Relaxed surfaces of HfPd12Pb3 (P4/mmm)

Miller indices refer to the conventional cell with roughly a = 4.1 Å, c = 16.3 Å. A slab's termination, or an adsorbate's site, needn't be the most stable one. Unless it was free, the lattice is the bulk crystal's, which may come from another functional.

A (001) slab (1 Hf, 3 Pb and 12 Pd atoms), relaxed in r2SCAN with the first 8 atoms held:
16
Lattice="4.0433 0 0 0 4.0433 0 0 0 29.1556" pbc="T T F"
Pb 0 0 11.612
Pd 2.022 2.022 11.612
Pd 2.022 0 13.665
Pd 0 2.022 13.665
Pb 0 0 15.701
Pd 2.022 2.022 15.723
Pd 2.022 0 17.814
Pd 0 2.022 17.814
Pb 0 0 7.415
Pd 2.022 2.022 7.652
Pd 2.022 0 9.559
Pd 0 2.022 9.559
Pd 2.022 2.022 19.735
Hf 0 0 19.789
Pd 2.022 0 21.602
Pd 0 2.022 21.602

A (001) slab with H added as an adsorbate (1 H, 2 Hf, 6 Pb and 24 Pd atoms), relaxed in r2SCAN with the first 24 atoms held:
33
Lattice="4.0433 4.0433 0 -4.0433 4.0433 0 0 0 29.1556" pbc="T T F"
Pb 0 0 6.165
Pb 0 4.043 6.165
Pd -2.022 2.022 6.402
Pd 2.022 2.022 6.402
Pd 0 2.022 8.309
Pd -2.022 4.043 8.309
Pd 2.022 4.043 8.309
Pd 0 6.065 8.309
Pb 0 0 10.362
Pd -2.022 2.022 10.362
Pd 2.022 2.022 10.362
Pb 0 4.043 10.362
Pd 0 2.022 12.415
Pd -2.022 4.043 12.415
Pd 2.022 4.043 12.415
Pd 0 6.065 12.415
Pb 0 0 14.451
Pd -2.022 2.022 14.473
Pd 2.022 2.022 14.473
Pb 0 4.043 14.451
Pd 0 2.022 16.564
Pd -2.022 4.043 16.564
Pd 2.022 4.043 16.564
Pd 0 6.065 16.564
Hf 0 0 18.513
Pd -2.022 2.022 18.5
Pd 2.022 2.022 18.46
Hf 0 4.043 18.513
Pd 0.014 2.022 20.358
Pd 2.022 4.03 20.358
Pd -2.022 4.057 20.358
Pd -0.014 6.065 20.358
H 2.022 2.022 20.683

A (001) slab with H added as an adsorbate (1 H, 2 Hf, 6 Pb and 24 Pd atoms), relaxed in r2SCAN with the first 24 atoms held:
33
Lattice="4.0433 4.0433 0 -4.0433 4.0433 0 0 0 29.1556" pbc="T T F"
Pd 0 2.022 6.304
Pd -2.022 4.043 6.304
Pd 2.022 4.043 6.304
Pd 0 6.065 6.304
Hf 0 0 8.117
Hf 0 4.043 8.117
Pd -2.022 2.022 8.17
Pd 2.022 2.022 8.17
Pd 0 2.022 10.091
Pd -2.022 4.043 10.091
Pd 2.022 4.043 10.091
Pd 0 6.065 10.091
Pb 0 0 12.205
Pd -2.022 2.022 12.182
Pd 2.022 2.022 12.182
Pb 0 4.043 12.205
Pd 0 2.022 14.241
Pd -2.022 4.043 14.241
Pd 2.022 4.043 14.241
Pd 0 6.065 14.241
Pb 0 0 16.294
Pd -2.022 2.022 16.294
Pd 2.022 2.022 16.294
Pb 0 4.043 16.294
Pd 0.02 2.022 18.34
Pd 2.022 4.023 18.34
Pd -2.022 4.064 18.34
Pd -0.02 6.065 18.34
Pd -2.021 2.022 20.216
Pd 2.021 2.021 20.399
Pb 0 0 20.481
Pb 0 4.044 20.482
H 2.026 2.026 22.004

A (001) slab with S added as an adsorbate (2 Hf, 6 Pb, 24 Pd and 1 S atoms), relaxed in r2SCAN with the first 24 atoms held:
33
Lattice="4.0433 4.0433 0 -4.0433 4.0433 0 0 0 29.1556" pbc="T T F"
Pb 0 0 6.165
Pb 0 4.043 6.165
Pd -2.022 2.022 6.402
Pd 2.022 2.022 6.402
Pd 0 2.022 8.309
Pd -2.022 4.043 8.309
Pd 2.022 4.043 8.309
Pd 0 6.065 8.309
Pb 0 0 10.362
Pd -2.022 2.022 10.362
Pd 2.022 2.022 10.362
Pb 0 4.043 10.362
Pd 0 2.022 12.415
Pd -2.022 4.043 12.415
Pd 2.022 4.043 12.415
Pd 0 6.065 12.415
Pb 0 0 14.451
Pd -2.022 2.022 14.473
Pd 2.022 2.022 14.473
Pb 0 4.043 14.451
Pd 0 2.022 16.564
Pd -2.022 4.043 16.564
Pd 2.022 4.043 16.564
Pd 0 6.065 16.564
Pd -2.022 2.022 18.424
Hf 0 0 18.526
Pd 2.022 2.022 18.51
Hf 0 4.043 18.526
Pd 0.007 2.022 20.41
Pd 2.022 4.036 20.41
Pd -2.022 4.05 20.41
Pd -0.007 6.065 20.41
S -2.022 2.022 21.651
